Relaxed structures from a DFT study of these cases:
- WF6 adsorbed on a full inhibitor layer of aniline (bound by aniline → C6H6N* + ½ H2; 4.5 per nm²) on bare TiN(100)
- the reaction WF6 → WF5* + F* at a full inhibitor layer of aniline (bound by aniline → C6H6N* + ½ H2; 4.5 per nm²) on bare TiN(100)
- the reaction [C6H6N]* + WF6 → F* + [C6H6N]WF5 at a full inhibitor layer of aniline (bound by aniline → C6H6N* + ½ H2; 4.5 per nm²) on bare TiN(100)
- WF6 adsorbed on a full inhibitor layer of aniline (bound by aniline → C6H6N* + ½ H2; 4.5 per nm²), less one molecule per cell, on bare TiN(100)
- the reaction WF6 → WF5* + F* at a full inhibitor layer of aniline (bound by aniline → C6H6N* + ½ H2; 4.5 per nm²), less one molecule per cell, on bare TiN(100)
- the reaction WF6 → WF6* (between the inhibitors) at a full inhibitor layer of aniline (bound by aniline → C6H6N* + ½ H2; 4.5 per nm²), less one molecule per cell, on bare TiN(100)
- the reaction [C6H5N]H* + WF6 → [C6H5N]WF5* + HF at a full inhibitor layer of aniline (bound by aniline → C6H6N* + ½ H2; 4.5 per nm²), less one molecule per cell, on bare TiN(100)

They can include metastable forms and reference structures, such as a clean host or a free molecule. Learned potentials proposed many of the starting structures, and made any amorphous part.

A slab (C42F6H42N87Ti80W), relaxed in r2SCAN+rVV10 with the first 80 atoms held:
258
Lattice="13.3585 0 0 0 13.3585 0 0 0 30" pbc="T T F"
N 0 0 6
N 6.679 0 6
Ti 4.676 0.668 6
Ti 11.355 0.668 6
N 2.672 1.336 6
N 9.351 1.336 6
Ti 0.668 2.004 6
Ti 7.347 2.004 6
N 5.343 2.672 6
N 12.023 2.672 6
Ti 3.34 3.34 6
Ti 10.019 3.34 6
N 1.336 4.008 6
N 8.015 4.008 6
Ti 6.011 4.676 6
Ti 12.691 4.676 6
N 4.008 5.343 6
N 10.687 5.343 6
Ti 2.004 6.011 6
Ti 8.683 6.011 6
N 0 6.679 6
N 6.679 6.679 6
Ti 4.676 7.347 6
Ti 11.355 7.347 6
N 2.672 8.015 6
N 9.351 8.015 6
Ti 0.668 8.683 6
Ti 7.347 8.683 6
N 5.343 9.351 6
N 12.023 9.351 6
Ti 3.34 10.019 6
Ti 10.019 10.019 6
N 1.336 10.687 6
N 8.015 10.687 6
Ti 6.011 11.355 6
Ti 12.691 11.355 6
N 4.008 12.023 6
N 10.687 12.023 6
Ti 2.004 12.691 6
Ti 8.683 12.691 6
Ti 0 0 8.112
Ti 6.679 0 8.112
N 4.676 0.668 8.112
N 11.355 0.668 8.112
Ti 2.672 1.336 8.112
Ti 9.351 1.336 8.112
N 0.668 2.004 8.112
N 7.347 2.004 8.112
Ti 5.343 2.672 8.112
Ti 12.023 2.672 8.112
N 3.34 3.34 8.112
N 10.019 3.34 8.112
Ti 1.336 4.008 8.112
Ti 8.015 4.008 8.112
N 6.011 4.676 8.112
N 12.691 4.676 8.112
Ti 4.008 5.343 8.112
Ti 10.687 5.343 8.112
N 2.004 6.011 8.112
N 8.683 6.011 8.112
Ti 0 6.679 8.112
Ti 6.679 6.679 8.112
N 4.676 7.347 8.112
N 11.355 7.347 8.112
Ti 2.672 8.015 8.112
Ti 9.351 8.015 8.112
N 0.668 8.683 8.112
N 7.347 8.683 8.112
Ti 5.343 9.351 8.112
Ti 12.023 9.351 8.112
N 3.34 10.019 8.112
N 10.019 10.019 8.112
Ti 1.336 10.687 8.112
Ti 8.015 10.687 8.112
N 6.011 11.355 8.112
N 12.691 11.355 8.112
Ti 4.008 12.023 8.112
Ti 10.687 12.023 8.112
N 2.004 12.691 8.112
N 8.683 12.691 8.112
N 13.353 0.003 10.229
Ti 4.705 0.679 10.22
Ti 11.343 0.663 10.241
N 2.68 1.335 10.234
N 9.344 1.335 10.243
Ti 0.681 2.029 10.207
Ti 7.335 2.003 10.25
Ti 9.988 3.359 10.225
Ti 6.046 4.678 10.243
Ti 12.722 4.675 10.243
N 4.007 5.341 10.244
Ti 1.961 6.004 10.223
Ti 8.637 6 10.215
Ti 4.705 7.32 10.213
Ti 11.39 7.325 10.212
N 2.679 8.008 10.231
N 9.363 8.008 10.238
Ti 0.674 8.687 10.223
Ti 7.351 8.681 10.213
N 12.016 9.348 10.231
N 5.34 9.359 10.233
Ti 3.307 10.027 10.208
Ti 9.989 10.045 10.221
N 1.338 10.683 10.248
N 8.018 10.684 10.25
Ti 12.723 11.334 10.212
Ti 6.06 11.371 10.224
N 4.019 12.022 10.239
N 10.687 12.025 10.244
Ti 1.995 12.683 10.21
Ti 8.65 12.683 10.218
N 6.679 0.006 10.256
N 5.34 2.684 10.294
N 12.013 2.676 10.252
Ti 3.323 3.354 10.339
N 1.334 4.008 10.257
N 8.014 3.999 10.262
N 10.685 5.344 10.25
N 0.001 6.681 10.255
N 6.68 6.683 10.259
Ti 9.337 1.334 12.249
Ti 12.007 2.652 12.247
Ti 2.638 8.045 12.22
Ti 9.36 8.01 12.213
Ti 5.348 9.334 12.204
Ti 12.047 9.347 12.215
Ti 4.004 12.013 12.227
Ti 10.693 12.036 12.249
Ti 13.34 13.347 12.211
N 4.662 0.651 12.276
Ti 2.643 1.254 12.274
N 0.647 1.976 12.299
N 7.347 1.991 12.348
N 10.033 3.334 12.337
N 6.028 4.72 12.333
N 12.657 4.669 12.349
Ti 4.038 5.446 12.277
Ti 10.698 5.358 12.266
N 1.989 6.033 12.32
N 8.699 6.027 12.319
N 4.664 7.372 12.324
N 11.347 7.357 12.3
N 0.678 8.702 12.313
N 7.364 8.689 12.273
N 3.361 10.014 12.316
N 10.03 10 12.312
N 6.017 11.34 12.347
N 12.68 11.353 12.342
N 1.995 12.68 12.333
N 8.707 12.687 12.32
N 11.354 0.663 12.393
Ti 5.396 2.64 12.409
N 3.332 3.348 12.542
Ti 1.32 3.987 12.463
Ti 8.053 4.026 12.532
Ti 13.337 6.661 12.529
Ti 1.366 10.701 12.527
Ti 8.061 10.674 12.524
Ti 6.69 6.701 12.601
Ti 6.655 13.314 12.562
F 2.764 1.435 14.212
F 3.93 5.22 14.22
H 10.812 10.837 14.237
H 2.962 8.515 14.341
H 9.593 1.781 14.379
H 7.348 8.016 14.441
N 6.462 0.087 14.48
F 5.164 2.749 14.456
N 8.034 3.982 14.485
H 11.062 5.189 14.546
N 13.165 6.871 14.455
N 6.801 7.156 14.515
N 8.14 10.668 14.502
N 1.47 10.753 14.509
N 1.331 3.767 14.565
H 5.218 11.045 14.596
W 3.131 3.401 14.673
H 6.864 0.98 14.764
H 13.138 1.68 14.844
H 7.531 4.796 14.833
H 0.597 7.382 14.85
H 7.203 10.735 14.899
H 1.181 11.649 14.894
C 10.97 6.092 15.161
C 10.435 11.082 15.223
C 9.043 1.929 15.309
C 12.078 6.951 15.293
C 2.475 8.679 15.302
C 8.316 3.114 15.509
C 1.785 9.887 15.526
C 9.058 10.943 15.488
C 5.185 11.631 15.511
C 5.768 12.913 15.542
C 12.964 2.442 15.599
C 0.362 3.617 15.563
H 5.631 5.067 15.751
C 6.384 7.075 15.836
H 9.055 5.531 15.91
C 9.877 6.219 16.008
H 12.396 11.466 15.963
H 9.758 0.094 16.119
H 3.271 6.859 16.108
F 3.05 2.246 16.245
F 3.329 4.491 16.224
C 11.347 11.385 16.224
C 9.22 1.008 16.327
C 2.732 7.774 16.323
C 12.049 7.903 16.326
H 7.055 9.065 16.283
C 5.798 5.929 16.38
H 12.901 8.561 16.451
C 0.236 4.559 16.584
H 0.853 5.448 16.564
H 4.236 10.069 16.623
C 5.657 0.29 16.737
H 11.576 1.27 16.724
C 12.107 2.209 16.665
C 6.581 8.179 16.687
C 4.621 11.079 16.655
H 6.039 1.303 16.763
C 7.887 3.377 16.827
C 8.654 11.111 16.832
C 1.447 10.177 16.864
H 7.361 4.299 17.031
C 9.855 7.18 17.01
H 7.598 11.049 17.077
H 0.984 11.132 17.09
C 10.958 8.011 17.17
C 10.93 11.54 17.539
C 8.752 1.269 17.607
H 3.825 2.643 17.61
C 12.686 4.34 17.609
C 2.325 8.056 17.622
C 11.943 3.166 17.657
C 5.43 5.885 17.719
H 8.997 7.26 17.665
C 9.575 11.382 17.828
C 4.57 11.802 17.839
C 8.112 2.48 17.853
C 1.709 9.279 17.884
C 5.07 13.103 17.863
C 6.205 8.138 18.016
H 10.965 8.763 17.951
H 4.982 4.978 18.107
H 11.641 11.769 18.323
H 8.892 0.545 18.397
F 4.344 2.792 18.386
H 12.569 5.092 18.38
H 2.524 7.35 18.417
H 11.245 2.989 18.466
C 5.63 6.985 18.545
H 6.364 9.011 18.64
H 4.126 11.363 18.724
H 4.997 0.35 18.758
H 7.749 2.717 18.846
H 9.224 11.491 18.849
H 1.426 9.536 18.898
H 5.34 6.944 19.588

A slab (C42F5H41N87Ti80W), relaxed in r2SCAN+rVV10 with the first 80 atoms held:
256
Lattice="13.3585 0 0 0 13.3585 0 0 0 30" pbc="T T F"
N 0 0 6
N 6.679 0 6
Ti 4.676 0.668 6
Ti 11.355 0.668 6
N 2.672 1.336 6
N 9.351 1.336 6
Ti 0.668 2.004 6
Ti 7.347 2.004 6
N 5.343 2.672 6
N 12.023 2.672 6
Ti 3.34 3.34 6
Ti 10.019 3.34 6
N 1.336 4.008 6
N 8.015 4.008 6
Ti 6.011 4.676 6
Ti 12.691 4.676 6
N 4.008 5.343 6
N 10.687 5.343 6
Ti 2.004 6.011 6
Ti 8.683 6.011 6
N 0 6.679 6
N 6.679 6.679 6
Ti 4.676 7.347 6
Ti 11.355 7.347 6
N 2.672 8.015 6
N 9.351 8.015 6
Ti 0.668 8.683 6
Ti 7.347 8.683 6
N 5.343 9.351 6
N 12.023 9.351 6
Ti 3.34 10.019 6
Ti 10.019 10.019 6
N 1.336 10.687 6
N 8.015 10.687 6
Ti 6.011 11.355 6
Ti 12.691 11.355 6
N 4.008 12.023 6
N 10.687 12.023 6
Ti 2.004 12.691 6
Ti 8.683 12.691 6
Ti 0 0 8.112
Ti 6.679 0 8.112
N 4.676 0.668 8.112
N 11.355 0.668 8.112
Ti 2.672 1.336 8.112
Ti 9.351 1.336 8.112
N 0.668 2.004 8.112
N 7.347 2.004 8.112
Ti 5.343 2.672 8.112
Ti 12.023 2.672 8.112
N 3.34 3.34 8.112
N 10.019 3.34 8.112
Ti 1.336 4.008 8.112
Ti 8.015 4.008 8.112
N 6.011 4.676 8.112
N 12.691 4.676 8.112
Ti 4.008 5.343 8.112
Ti 10.687 5.343 8.112
N 2.004 6.011 8.112
N 8.683 6.011 8.112
Ti 0 6.679 8.112
Ti 6.679 6.679 8.112
N 4.676 7.347 8.112
N 11.355 7.347 8.112
Ti 2.672 8.015 8.112
Ti 9.351 8.015 8.112
N 0.668 8.683 8.112
N 7.347 8.683 8.112
Ti 5.343 9.351 8.112
Ti 12.023 9.351 8.112
N 3.34 10.019 8.112
N 10.019 10.019 8.112
Ti 1.336 10.687 8.112
Ti 8.015 10.687 8.112
N 6.011 11.355 8.112
N 12.691 11.355 8.112
Ti 4.008 12.023 8.112
Ti 10.687 12.023 8.112
N 2.004 12.691 8.112
N 8.683 12.691 8.112
N 13.353 0.001 10.228
Ti 4.701 0.678 10.22
Ti 11.344 0.661 10.236
N 2.68 1.336 10.238
N 9.345 1.334 10.238
Ti 0.681 2.024 10.205
Ti 7.334 2.003 10.248
Ti 9.989 3.36 10.221
Ti 6.046 4.68 10.242
Ti 12.721 4.674 10.242
N 4.007 5.34 10.248
N 10.685 5.344 10.247
Ti 1.964 6.007 10.224
Ti 8.638 6.001 10.217
Ti 4.705 7.319 10.216
Ti 11.391 7.326 10.213
N 2.68 8.009 10.231
N 9.363 8.008 10.24
Ti 0.674 8.687 10.223
Ti 7.351 8.681 10.216
N 12.016 9.348 10.232
N 5.34 9.358 10.234
Ti 3.308 10.028 10.208
Ti 9.989 10.043 10.223
N 1.338 10.684 10.248
Ti 12.724 11.334 10.212
Ti 6.059 11.37 10.226
N 4.019 12.022 10.24
N 10.687 12.024 10.243
Ti 1.996 12.686 10.212
Ti 8.649 12.68 10.217
N 6.679 0.005 10.257
N 5.339 2.684 10.288
N 12.012 2.675 10.251
Ti 3.326 3.352 10.318
N 1.336 4.006 10.252
N 8.015 4 10.262
N 0.001 6.681 10.254
N 6.68 6.683 10.261
N 8.017 10.682 10.252
Ti 9.338 1.335 12.237
Ti 12.005 2.648 12.247
Ti 2.641 8.044 12.219
Ti 9.36 8.009 12.217
Ti 5.347 9.334 12.206
Ti 12.047 9.347 12.217
Ti 4.001 12.014 12.228
Ti 10.691 12.035 12.247
Ti 13.342 13.347 12.208
N 4.66 0.654 12.278
Ti 2.646 1.262 12.289
N 0.645 1.975 12.293
N 7.35 1.995 12.349
N 10.034 3.331 12.337
N 6.031 4.717 12.329
Ti 4.032 5.439 12.284
Ti 10.703 5.355 12.259
N 1.991 6.034 12.322
N 8.7 6.025 12.32
N 4.663 7.369 12.328
N 11.35 7.356 12.302
N 0.679 8.703 12.313
N 7.363 8.686 12.28
N 3.36 10.013 12.321
N 10.032 10 12.318
N 12.679 11.354 12.342
N 1.996 12.683 12.332
N 8.707 12.686 12.32
N 11.353 0.661 12.387
Ti 5.408 2.644 12.392
Ti 1.303 3.986 12.41
N 12.661 4.666 12.352
N 6.015 11.34 12.353
Ti 8.06 4.024 12.54
Ti 13.34 6.662 12.528
Ti 1.365 10.702 12.526
Ti 8.06 10.673 12.527
N 3.324 3.355 12.567
Ti 6.687 6.693 12.591
Ti 6.654 13.311 12.553
F 2.711 1.435 14.237
F 3.946 5.208 14.244
H 10.796 10.879 14.26
H 9.424 1.673 14.402
F 5.185 2.782 14.403
H 2.917 8.516 14.378
N 6.478 0.11 14.476
N 1.352 3.746 14.536
N 8.076 4.007 14.499
H 11.008 5.273 14.546
N 13.184 6.865 14.458
N 6.786 7.119 14.52
H 7.324 7.986 14.469
N 8.126 10.658 14.508
N 1.461 10.777 14.508
H 5.183 11.101 14.618
H 6.88 1.009 14.741
W 3.139 3.408 14.715
H 13.228 1.608 14.783
H 7.616 4.854 14.827
H 0.631 7.35 14.853
H 7.186 10.7 14.9
H 1.166 11.679 14.874
C 10.955 6.182 15.156
C 10.407 11.117 15.244
C 12.1 6.989 15.294
C 2.462 8.72 15.346
C 8.992 1.929 15.367
C 13 2.366 15.526
C 8.362 3.169 15.548
C 0.357 3.567 15.507
C 1.78 9.937 15.544
C 9.031 10.946 15.501
C 5.196 11.679 15.539
C 5.813 12.946 15.558
H 5.676 4.97 15.713
C 6.34 7.01 15.829
H 8.995 5.735 15.862
C 9.853 6.374 15.978
H 12.354 11.542 15.999
H 9.628 0.081 16.204
F 3.354 2.285 16.206
F 3.158 4.555 16.238
H 3.252 6.916 16.192
C 5.784 5.837 16.35
C 12.108 7.936 16.332
H 6.924 9.02 16.314
C 11.305 11.437 16.252
C 9.171 1.038 16.409
C 2.722 7.841 16.388
C 0.167 4.51 16.517
H 0.755 5.417 16.512
H 12.991 8.549 16.47
H 11.606 1.156 16.603
C 12.113 2.11 16.562
C 6.48 8.11 16.698
H 4.228 10.141 16.667
C 4.648 11.137 16.695
C 5.764 0.316 16.762
H 6.178 1.317 16.776
C 8.616 11.099 16.843
C 8.03 3.51 16.878
C 1.45 10.263 16.876
C 9.865 7.338 16.978
H 7.584 4.475 17.075
H 7.561 11.009 17.083
H 0.989 11.224 17.079
C 11.013 8.101 17.161
C 11.888 3.065 17.545
C 12.594 4.262 17.513
H 8.999 7.47 17.615
C 10.876 11.584 17.564
C 8.793 1.375 17.7
C 5.389 5.768 17.68
C 2.325 8.159 17.683
C 9.523 11.394 17.846
C 8.247 2.635 17.926
H 11.05 8.849 17.945
C 1.713 9.389 17.917
C 4.654 11.853 17.885
C 5.198 13.136 17.9
H 4.956 4.845 18.045
C 6.082 8.039 18.02
H 11.169 2.87 18.33
H 12.425 5.015 18.276
H 11.578 11.83 18.352
H 8.93 0.671 18.511
C 5.535 6.861 18.525
H 2.524 7.472 18.494
H 6.198 8.909 18.656
H 5.178 0.368 18.81
H 4.221 11.422 18.78
H 7.969 2.939 18.929
H 1.433 9.672 18.925
H 9.163 11.495 18.863
H 5.224 6.799 19.56
